Relaxed structures from a DFT study of the ligand transfer F* + AlCl(CH3)2 → Cl* + AlF(CH3)2, which hands Cl to a top Al atom (originally bonded to 2 O and 2 F) on fluorinated α-Al2O3(0001), with 10.2 F per nm²

They can include metastable forms and reference structures, such as a clean host or a free molecule. Learned potentials proposed many of the starting structures, and made any amorphous part.

A slab (57 Al, 2 C, 1 Cl, 28 F, 6 H and 70 O atoms), relaxed in r2SCAN+rVV10 with the first 42 atoms held:
164
Lattice="12.5758 0 0 -6.2879 10.891 0 0 0 30" pbc="T T F"
F 8.126 1.446 6.001
F 3.639 3.002 6.001
F -0.848 4.56 6
F 7.23 6.113 6.001
F 2.74 7.672 6
F -1.755 9.225 6
F 6.331 10.783 6
Al 0.031 0.167 7.603
Al 8.114 1.724 7.604
Al 3.624 3.28 7.603
Al -0.867 4.836 7.604
Al 7.217 6.391 7.604
Al 2.726 7.947 7.604
Al -1.766 9.503 7.603
F 8.436 0.029 8.319
F 3.944 1.584 8.319
F -0.547 3.14 8.318
F 7.538 4.697 8.318
F 3.046 6.253 8.318
F -1.445 7.808 8.318
F 6.639 9.364 8.318
O 11.106 0.622 8.385
O 1.325 1.072 8.357
O 6.614 2.178 8.385
O 9.409 2.628 8.357
O 2.123 3.734 8.385
O 4.918 4.184 8.357
O -2.368 5.29 8.385
O 0.427 5.74 8.357
O 5.716 6.846 8.385
O -4.065 7.295 8.357
O 1.225 8.402 8.385
O 4.02 8.852 8.357
O -3.267 9.957 8.384
O -0.472 10.407 8.357
Al 5.508 1.033 9.221
Al 1.017 2.589 9.221
Al 9.102 4.145 9.221
Al 4.61 5.701 9.221
Al 0.118 7.257 9.221
Al -4.372 8.813 9.221
Al 3.712 10.369 9.221
Al 2.663 0.471 9.542
Al 10.746 2.025 9.544
Al 6.256 3.581 9.543
Al 1.765 5.137 9.542
Al -2.728 6.693 9.544
Al 5.358 8.249 9.543
Al 0.866 9.806 9.542
O 4.29 0.108 10.465
O 6.815 0.523 10.486
O 9.609 0.899 10.469
O -0.203 1.666 10.469
O 2.32 2.083 10.485
O 5.119 2.455 10.464
O 7.883 3.223 10.467
O 10.407 3.637 10.487
O 0.626 4.012 10.467
O 3.389 4.78 10.463
O 5.916 5.196 10.485
O 8.712 5.567 10.469
O -1.101 6.332 10.468
O 1.423 6.749 10.488
O 4.221 7.125 10.468
O 6.984 7.889 10.469
O -3.068 8.306 10.488
O -0.27 8.679 10.466
O 2.494 9.445 10.469
O 5.017 9.861 10.489
O -4.762 10.235 10.467
Al 0.016 0.011 11.295
Al 8.095 1.567 11.299
Al 3.609 3.124 11.295
Al -0.885 4.676 11.294
Al 7.2 6.231 11.298
Al 2.709 7.789 11.295
Al -1.78 9.346 11.291
Al 5.376 1.033 11.824
Al 0.888 2.587 11.821
Al 8.961 4.14 11.826
Al 4.478 5.698 11.818
Al -0.013 7.253 11.819
Al -4.504 8.809 11.819
Al 3.579 10.366 11.821
O 11.154 0.514 12.632
O 3.857 1.696 12.629
O 6.672 2.065 12.619
O 2.171 3.626 12.631
O 4.692 4.051 12.633
O -2.323 5.181 12.631
O 5.763 6.739 12.63
O -1.528 7.919 12.644
O 1.275 8.292 12.627
O -3.22 9.853 12.63
O 8.358 0.136 12.659
O 1.102 0.929 12.651
O 9.19 2.485 12.652
O -0.625 3.251 12.653
O 7.45 4.801 12.66
O 0.204 5.598 12.652
O 2.968 6.364 12.652
O 8.289 7.152 12.651
O 3.799 8.709 12.653
O 6.562 9.474 12.654
O -0.694 10.267 12.652
Al 2.739 0.581 13.575
Al 10.812 2.127 13.578
Al 6.297 3.661 13.605
Al 1.836 5.232 13.576
Al -2.66 6.795 13.574
Al 5.426 8.348 13.578
Al 0.932 9.904 13.582
Al 12.463 0.007 13.889
Al 7.958 1.564 13.893
Al 3.499 3.112 13.891
Al -1.013 4.675 13.888
Al 7.066 6.221 13.889
Al 2.58 7.781 13.888
Al -1.916 9.349 13.883
O 2.372 1.979 14.73
F 5.07 2.588 14.698
O 10.458 3.534 14.738
O 5.961 5.093 14.744
O 1.472 6.64 14.737
O -3.014 8.202 14.732
O 5.066 9.756 14.738
O 6.868 0.422 14.754
F 9.536 1.013 14.807
O -0.422 1.522 14.765
O 7.67 3.079 14.765
F 0.548 4.125 14.813
O 3.169 4.63 14.761
F 8.636 5.683 14.813
O -1.322 6.19 14.764
F 4.142 7.233 14.813
O 6.765 7.742 14.762
F -0.334 8.774 14.76
O 2.272 9.293 14.765
F -4.842 10.346 14.815
O -2.221 10.87 14.762
Al 0.874 2.433 15.506
Al 8.956 3.988 15.511
Al 4.458 5.534 15.518
Al -0.029 7.102 15.506
Al -4.518 8.652 15.504
Al 3.562 10.211 15.503
Al 5.397 0.678 15.681
F -0.739 10.23 16.879
F 0.878 2.675 17.12
F 8.937 4.234 17.124
F 4.434 5.786 17.129
F -0.05 7.379 17.117
F -4.51 8.905 17.116
F 3.525 10.477 17.114
Cl 5.278 2.006 17.441
Al -0.81 10.764 18.623
H 8.016 0.211 18.736
H -3.368 10.689 18.682
C -2.555 10.408 19.355
C 0.953 10.702 19.393
H -2.684 9.345 19.575
H 1.233 9.669 19.62
H 3.584 0.058 20.293
H 7.286 0.367 20.333

A slab (57 Al, 2 C, 1 Cl, 28 F, 6 H and 70 O atoms), relaxed in r2SCAN+rVV10 with the first 42 atoms held:
164
Lattice="12.5758 0 0 -6.2879 10.891 0 0 0 30" pbc="T T F"
F 8.126 1.446 6.001
F 3.639 3.002 6.001
F -0.848 4.56 6
F 7.23 6.113 6.001
F 2.74 7.672 6
F -1.755 9.225 6
F 6.331 10.783 6
Al 0.031 0.167 7.603
Al 8.114 1.724 7.604
Al 3.624 3.28 7.603
Al -0.867 4.836 7.604
Al 7.217 6.391 7.604
Al 2.726 7.947 7.604
Al -1.766 9.503 7.603
F 8.436 0.029 8.319
F 3.944 1.584 8.319
F -0.547 3.14 8.318
F 7.538 4.697 8.318
F 3.046 6.253 8.318
F -1.445 7.808 8.318
F 6.639 9.364 8.318
O 11.106 0.622 8.385
O 1.325 1.072 8.357
O 6.614 2.178 8.385
O 9.409 2.628 8.357
O 2.123 3.734 8.385
O 4.918 4.184 8.357
O -2.368 5.29 8.385
O 0.427 5.74 8.357
O 5.716 6.846 8.385
O -4.065 7.295 8.357
O 1.225 8.402 8.385
O 4.02 8.852 8.357
O -3.267 9.957 8.384
O -0.472 10.407 8.357
Al 5.508 1.033 9.221
Al 1.017 2.589 9.221
Al 9.102 4.145 9.221
Al 4.61 5.701 9.221
Al 0.118 7.257 9.221
Al -4.372 8.813 9.221
Al 3.712 10.369 9.221
Al 2.663 0.471 9.542
Al 10.746 2.025 9.544
Al 6.256 3.581 9.543
Al 1.764 5.137 9.541
Al -2.728 6.693 9.542
Al 5.358 8.249 9.542
Al 0.866 9.806 9.542
O 4.29 0.108 10.466
O 6.815 0.523 10.487
O 9.609 0.899 10.47
O -0.203 1.666 10.469
O 2.32 2.083 10.485
O 5.12 2.455 10.465
O 7.883 3.223 10.468
O 10.406 3.637 10.488
O 0.627 4.012 10.467
O 3.389 4.78 10.464
O 5.916 5.195 10.485
O 8.712 5.567 10.469
O -1.101 6.333 10.469
O 1.423 6.749 10.489
O 4.22 7.125 10.467
O 6.984 7.89 10.469
O -3.068 8.306 10.488
O -0.269 8.679 10.467
O 2.493 9.445 10.469
O 5.017 9.861 10.489
O -4.761 10.235 10.467
Al 0.016 0.011 11.293
Al 8.095 1.567 11.299
Al 3.609 3.124 11.295
Al -0.885 4.676 11.294
Al 7.2 6.231 11.296
Al 2.709 7.789 11.295
Al -1.78 9.346 11.292
Al 5.376 1.033 11.824
Al 0.888 2.587 11.82
Al 8.961 4.14 11.825
Al 4.478 5.698 11.817
Al -0.013 7.254 11.819
Al -4.504 8.81 11.819
Al 3.578 10.366 11.821
O 11.154 0.514 12.63
O 3.857 1.695 12.631
O 6.673 2.065 12.62
O 2.171 3.626 12.632
O 4.692 4.051 12.634
O -2.322 5.181 12.631
O 5.763 6.739 12.628
O -1.528 7.919 12.645
O 1.275 8.293 12.628
O -3.22 9.853 12.631
O 8.358 0.136 12.66
O 1.103 0.93 12.651
O 9.19 2.484 12.652
O -0.624 3.252 12.653
O 7.45 4.801 12.659
O 0.204 5.597 12.653
O 2.968 6.364 12.652
O 8.289 7.152 12.65
O 3.799 8.709 12.653
O 6.563 9.475 12.652
O -0.694 10.267 12.653
Al 2.739 0.581 13.576
Al 10.812 2.127 13.577
Al 6.297 3.661 13.605
Al 1.836 5.232 13.576
Al -2.661 6.795 13.574
Al 5.426 8.348 13.575
Al 0.932 9.904 13.583
Al 12.463 0.008 13.887
Al 7.958 1.564 13.895
Al 3.499 3.112 13.893
Al -1.012 4.675 13.888
Al 7.066 6.221 13.886
Al 2.58 7.781 13.889
Al -1.917 9.349 13.884
O 2.372 1.979 14.731
F 5.071 2.59 14.701
O 10.459 3.534 14.737
O 5.962 5.093 14.743
O 1.472 6.64 14.738
O -3.016 8.203 14.735
O 5.068 9.755 14.734
O 6.868 0.423 14.756
F 9.535 1.012 14.81
O -0.423 1.521 14.763
O 7.671 3.08 14.766
F 0.548 4.124 14.816
O 3.169 4.63 14.762
F 8.637 5.686 14.808
O -1.322 6.19 14.764
F 4.142 7.232 14.815
O 6.763 7.741 14.759
F -0.335 8.775 14.761
O 2.272 9.294 14.767
F -4.842 10.347 14.813
O -2.221 10.869 14.765
Al 0.873 2.43 15.506
Al 8.957 3.993 15.508
Al 4.46 5.533 15.518
Al -0.029 7.103 15.505
Al -4.523 8.653 15.502
Al 3.566 10.21 15.503
Al 5.397 0.673 15.686
F -0.724 10.225 16.882
F 0.877 2.654 17.122
F 8.942 4.251 17.119
F 4.442 5.777 17.131
F -0.051 7.38 17.116
F -4.539 8.909 17.114
F 3.547 10.466 17.115
Cl 5.254 1.993 17.449
Al -0.77 10.754 18.629
H 8.057 0.229 18.7
H -3.286 10.285 18.685
C -2.486 10.385 19.42
C 1.007 10.721 19.371
H 1.303 9.696 19.61
H -2.464 9.456 19.996
H 3.515 0.291 20.111
H 7.343 0.4 20.302

A slab (57 Al, 2 C, 1 Cl, 28 F, 6 H and 70 O atoms), relaxed in r2SCAN+rVV10 with the first 42 atoms held:
164
Lattice="12.5758 0 0 -6.2879 10.891 0 0 0 30" pbc="T T F"
F 8.126 1.446 6.001
F 3.639 3.002 6.001
F -0.848 4.56 6
F 7.23 6.113 6.001
F 2.74 7.672 6
F -1.755 9.225 6
F 6.331 10.783 6
Al 0.031 0.167 7.603
Al 8.114 1.724 7.604
Al 3.624 3.28 7.603
Al -0.867 4.836 7.604
Al 7.217 6.391 7.604
Al 2.726 7.947 7.604
Al -1.766 9.503 7.603
F 8.436 0.029 8.319
F 3.944 1.584 8.319
F -0.547 3.14 8.318
F 7.538 4.697 8.318
F 3.046 6.253 8.318
F -1.445 7.808 8.318
F 6.639 9.364 8.318
O 11.106 0.622 8.385
O 1.325 1.072 8.357
O 6.614 2.178 8.385
O 9.409 2.628 8.357
O 2.123 3.734 8.385
O 4.918 4.184 8.357
O -2.368 5.29 8.385
O 0.427 5.74 8.357
O 5.716 6.846 8.385
O -4.065 7.295 8.357
O 1.225 8.402 8.385
O 4.02 8.852 8.357
O -3.267 9.957 8.384
O -0.472 10.407 8.357
Al 5.508 1.033 9.221
Al 1.017 2.589 9.221
Al 9.102 4.145 9.221
Al 4.61 5.701 9.221
Al 0.118 7.257 9.221
Al -4.372 8.813 9.221
Al 3.712 10.369 9.221
Al 2.664 0.471 9.542
Al 10.746 2.025 9.544
Al 6.256 3.582 9.542
Al 1.764 5.137 9.541
Al -2.728 6.693 9.543
Al 5.358 8.249 9.542
Al 0.866 9.806 9.542
O 4.291 0.106 10.468
O 6.814 0.522 10.487
O 9.609 0.899 10.47
O -0.203 1.665 10.469
O 2.32 2.083 10.483
O 5.12 2.454 10.462
O 7.883 3.223 10.467
O 10.406 3.636 10.487
O 0.626 4.012 10.466
O 3.388 4.781 10.46
O 5.917 5.197 10.484
O 8.711 5.568 10.469
O -1.102 6.334 10.468
O 1.423 6.75 10.488
O 4.221 7.126 10.467
O 6.985 7.89 10.47
O -3.068 8.306 10.49
O -0.27 8.679 10.468
O 2.493 9.445 10.47
O 5.018 9.861 10.489
O -4.761 10.235 10.469
Al 0.016 0.011 11.296
Al 8.095 1.567 11.299
Al 3.609 3.124 11.289
Al -0.886 4.676 11.293
Al 7.2 6.231 11.297
Al 2.71 7.789 11.294
Al -1.779 9.345 11.296
Al 5.376 1.031 11.824
Al 0.886 2.586 11.819
Al 8.961 4.14 11.825
Al 4.479 5.7 11.815
Al -0.013 7.253 11.82
Al -4.503 8.81 11.821
Al 3.579 10.366 11.822
O 11.154 0.513 12.633
O 3.854 1.694 12.624
O 6.673 2.063 12.618
O 2.168 3.626 12.627
O 4.69 4.053 12.625
O -2.324 5.18 12.629
O 0.203 5.595 12.649
O 2.969 6.365 12.648
O 5.763 6.741 12.63
O 1.274 8.294 12.629
O -3.217 9.853 12.637
O 8.357 0.136 12.661
O 1.102 0.93 12.652
O 9.189 2.484 12.652
O -0.626 3.25 12.653
O 7.45 4.801 12.659
O 8.29 7.152 12.652
O -1.525 7.921 12.65
O 3.799 8.71 12.654
O 6.562 9.475 12.655
O -0.692 10.266 12.66
Al 2.74 0.581 13.575
Al 10.811 2.125 13.579
Al 6.294 3.662 13.601
Al 1.836 5.233 13.569
Al -2.66 6.795 13.576
Al 5.427 8.349 13.579
Al 0.934 9.904 13.585
Al 12.463 0.007 13.89
Al 7.957 1.564 13.894
Al 3.496 3.114 13.882
Al -1.016 4.671 13.886
Al 7.067 6.222 13.889
Al 2.581 7.781 13.887
Al -1.912 9.349 13.894
O 2.375 1.98 14.73
F 5.067 2.596 14.668
O 10.455 3.532 14.738
O 5.959 5.094 14.74
O 1.474 6.637 14.725
O -3.017 8.204 14.738
O 5.066 9.756 14.74
O 6.867 0.421 14.761
F 9.535 1.012 14.808
O -0.422 1.521 14.765
O 7.666 3.078 14.766
F 0.545 4.122 14.816
O 3.167 4.63 14.755
F 8.635 5.682 14.813
O -1.326 6.185 14.757
F 4.141 7.231 14.818
O 6.766 7.744 14.764
F -0.34 8.766 14.796
O 2.272 9.293 14.767
F -4.838 10.35 14.812
O -2.21 10.876 14.771
Al 0.876 2.431 15.506
Al 8.953 3.987 15.51
Al 4.456 5.531 15.513
Al -0.025 7.074 15.51
Al -4.52 8.657 15.511
Al 3.561 10.21 15.509
Al 5.401 0.702 15.687
F 5.381 1.96 16.925
F 0.894 2.652 17.122
F 8.922 4.231 17.124
F 4.441 5.75 17.13
F -0.014 7.216 17.133
F -4.528 8.932 17.119
F 3.52 10.48 17.118
Cl -0.769 10.175 17.452
H 8.154 1.202 18.424
Al 5.61 1.302 18.656
H 3.075 1.32 18.959
C 7.447 1.648 19.13
H 7.652 2.722 19.161
C 3.94 1.556 19.585
H 3.826 2.592 19.915
H 7.695 1.247 20.116
H 3.871 0.929 20.477

A molecule (1 Al, 2 C, 1 F and 6 H atoms), relaxed in r2SCAN+rVV10:
10
pbc="F F F"
F 0.231 -0.138 -2.254
Al 0.068 -0.048 -0.607
C -1.583 -0.75 0.124
H -1.789 -1.754 -0.255
H -1.587 -0.795 1.215
H -2.433 -0.131 -0.18
C 1.54 0.769 0.352
H 2.496 0.33 0.055
H 1.609 1.835 0.115
H 1.45 0.681 1.435

A molecule (1 Al, 2 C, 1 F and 6 H atoms), relaxed in r2SCAN+rVV10:
10
pbc="F F F"
F -0.137 -0.303 -2.28
Al -0.06 -0.08 -0.64
C -0.545 -1.587 0.476
H -1.118 -1.281 1.355
H -1.125 -2.335 -0.066
H 0.351 -2.09 0.856
C 0.551 1.653 -0.023
H 0.093 1.943 0.925
H 1.633 1.64 0.147
H 0.358 2.442 -0.752
